Relaxed crystal structures

SnPO3F (Cc), relaxed in r2SCAN+rVV10:
{"group": "Cc", "cell": {"a": 7.046, "b": 12.459, "c": 4.654, "beta": 123}, "sites": [["Sn", "4a", 0, 0.1331, 0], ["F", "4a", 0.5804, 0.0646, 0.1028], ["P", "4a", 0.3973, 0.1449, 0.8407], ["O", "4a", 0.035, 0.277, 0.2767], ["O", "4a", 0.2277, 0.078, 0.5344], ["O", "4a", 0.2974, 0.196, 0.0283]]}

BePO3F (C2/m), relaxed in r2SCAN+rVV10:
{"group": "C2/m", "cell": {"a": 7.806, "b": 6.616, "c": 5.331, "beta": 92.89}, "sites": [["Be", "4g", 0, 0.1818, 0], ["P", "4i", 0.3083, 0, 0.248], ["F", "4i", 0.2909, 0, 0.5353], ["O", "4i", 0.1214, 0, 0.139], ["O", "8j", 0.3974, 0.1931, 0.1909]]}

BePO3F (P21), relaxed in r2SCAN+rVV10:
{"group": "P2_1", "cell": {"a": 4.898, "b": 4.597, "c": 5.901, "beta": 88.66}, "sites": [["Be", "2a", 0.1683, 0, 1.0108], ["P", "2a", 0.319, 0.517, 0.2373], ["F", "2a", 0.2538, 0.4021, 0.4765], ["O", "2a", 0.124, 0.3496, 0.0762], ["O", "2a", 0.2429, 0.833, 0.236], ["O", "2a", 0.6116, 0.443, 0.1866]]}

LiSO3F (R-3), relaxed in r2SCAN+rVV10:
{"group": "R-3", "cell": {"a": 4.803, "c": 20.801}, "sites": [["Li", "6c", 0, 0, 0.3333], ["S", "6c", 0, 0, 0.0771], ["F", "6c", 0, 0, 0.1517], ["O", "18f", 0.2924, -0.0007, 0.06]]}

SiBO3F (P21), relaxed in r2SCAN+rVV10:
{"group": "P2_1", "cell": {"a": 4.764, "b": 4.339, "c": 6.06, "beta": 89.26}, "sites": [["B", "2a", 0.1637, 0, 0.0101], ["Si", "2a", 0.3346, 0.5228, 0.2378], ["F", "2a", 0.2725, 0.4097, 0.4785], ["O", "2a", 0.1174, 0.349, 0.0549], ["O", "2a", 0.2443, 0.876, 0.2146], ["O", "2a", 0.6506, 0.4494, 0.1702]]}

SiBO3F (R3), relaxed in r2SCAN+rVV10:
{"group": "R3", "cell": {"a": 4.721, "c": 13.454}, "sites": [["B", "3a", 0, 0, 0.6667], ["Si", "3a", 0, 0, 0.0365], ["F", "3a", 0, 0, 0.154], ["O", "9b", 0.3554, 0.0748, 0.0002]]}

BePO3F (P21), relaxed in r2SCAN+rVV10:
{"group": "P2_1", "cell": {"a": 4.79, "b": 4.512, "c": 6.259, "beta": 90.4}, "sites": [["P", "2a", 0.071, 0.32, 0.8602], ["Be", "2a", 0.4365, 0.6777, 0.3721], ["O", "2a", 0.9784, 0.1563, 0.074], ["F", "2a", 0.524, 0.8413, 0.5813], ["O", "2a", 0.115, 0.7421, 0.3219], ["O", "2a", 0.3751, 0.2755, 0.8266]]}

BePO3F (P2221), relaxed in r2SCAN+rVV10:
{"group": "P222_1", "cell": {"a": 4.596, "b": 7.032, "c": 4.395}, "sites": [["Be", "2c", 0, 0.3714, 0.25], ["P", "2d", 0.5, 0.1368, 0.25], ["O", "2a", 0.3619, 0, 0], ["O", "4e", 0.2543, 0.2421, 0.3924], ["F", "2b", 0.1326, 0.5, 0]]}
